Relaxed structures from a DFT study of these cases:
- the reaction pyridine → C5H4N* + H* (by C-H scission) on TiN(111), with a full layer of O in the places of the next N, and H on one O in three
- pyridine adsorbed on TiN(111), with a full layer of O in the places of the next N, and H on one O in three

They can include metastable forms and reference structures, such as a clean host or a free molecule. Learned potentials proposed many of the starting structures, and made any amorphous part.

A slab (C5H9N37O24Ti48), relaxed in r2SCAN+rVV10 with the first 48 atoms held:
123
Lattice="10.3475 0 0 -5.1737 8.9612 0 0 0 30" pbc="T T F"
O 1.725 0 6
O 6.898 0 6
O -0.862 1.494 6
O 4.311 1.494 6
O 1.725 2.987 6
O 6.898 2.987 6
O -0.862 4.481 6
O 4.311 4.481 6
O -3.449 5.974 6
O 1.725 5.974 6
O -0.862 7.468 6
O 4.312 7.468 6
Ti 3.449 0 6.95
Ti 8.623 0 6.95
Ti 0.862 1.494 6.95
Ti 6.036 1.494 6.95
Ti -1.725 2.987 6.95
Ti 3.449 2.987 6.95
Ti 0.862 4.481 6.95
Ti 6.036 4.481 6.95
Ti -1.725 5.974 6.95
Ti 3.449 5.974 6.95
Ti -4.311 7.468 6.95
Ti 0.862 7.468 6.95
N 0 0 8.169
N 5.174 0 8.169
N 2.587 1.494 8.169
N 7.761 1.494 8.169
N 0 2.987 8.169
N 5.174 2.987 8.169
N -2.587 4.481 8.169
N 2.587 4.481 8.169
N 0 5.974 8.169
N 5.174 5.974 8.169
N -2.587 7.468 8.169
N 2.587 7.468 8.169
Ti 1.725 0 9.389
Ti 6.898 0 9.389
Ti -0.862 1.494 9.389
Ti 4.311 1.494 9.389
Ti 1.725 2.987 9.389
Ti 6.898 2.987 9.389
Ti -0.862 4.481 9.389
Ti 4.311 4.481 9.389
Ti -3.449 5.974 9.389
Ti 1.725 5.974 9.389
Ti -0.862 7.468 9.389
Ti 4.312 7.468 9.389
N 0.86 1.497 10.612
N 6.033 1.497 10.611
N -1.721 2.987 10.612
N 3.453 2.987 10.613
N 0.86 4.477 10.612
N 6.033 4.477 10.613
N -1.727 5.978 10.612
N 3.447 5.977 10.612
N -4.308 7.467 10.612
N 0.866 7.467 10.612
N -1.728 8.956 10.612
N 3.447 8.957 10.612
Ti 2.585 1.492 11.833
Ti 7.759 1.493 11.83
Ti 0.001 2.988 11.849
Ti 5.173 2.987 11.849
Ti 2.587 4.479 11.835
Ti 7.76 4.48 11.833
Ti -0.002 5.973 11.833
Ti 5.172 5.973 11.836
Ti 2.587 7.467 11.849
Ti -5.173 8.959 11.833
Ti -0.001 8.959 11.831
Ti -2.587 7.467 11.851
N -0.856 1.502 13.062
N 4.316 1.502 13.066
N 1.711 2.986 13.067
N 6.884 2.987 13.065
N -0.856 4.469 13.066
N 4.317 4.468 13.069
N -3.444 5.982 13.069
N 1.73 5.983 13.068
N -0.876 7.467 13.067
N 4.298 7.465 13.067
N -3.443 8.948 13.068
N 1.728 8.948 13.063
Ti 8.661 0.064 14.239
Ti 0.903 1.423 14.248
Ti 6.076 1.42 14.246
Ti 8.545 2.986 14.239
Ti 0.901 4.548 14.25
Ti 0.78 7.465 14.25
Ti 3.488 0.069 14.251
Ti 3.367 2.986 14.25
Ti 6.075 4.548 14.253
Ti -1.685 5.901 14.25
Ti 3.489 5.903 14.254
Ti 5.954 7.466 14.25
O 5.173 -0.001 15.264
O 10.343 0 15.27
O 2.585 1.491 15.267
O 7.759 1.492 15.253
O 2.585 4.477 15.268
O 7.76 4.474 15.272
O -0.002 5.971 15.266
O 5.173 5.972 15.27
O -0.002 2.985 15.387
O 5.175 2.98 15.384
O -2.587 7.466 15.382
O 2.585 7.471 15.383
H 5.167 2.957 16.347
H -2.58 7.47 16.345
H 2.574 7.492 16.347
H 0.018 3.002 16.35
H 9.356 0.945 17.276
H 7.971 3.042 17.4
C 8.801 1.204 18.171
C 8.031 2.36 18.242
C 8.829 0.359 19.274
H 4.252 8.412 19.252
C 7.332 2.615 19.413
H 6.726 3.507 19.523
N 8.15 0.584 20.401
C 7.419 1.698 20.455
H 6.875 1.866 21.38
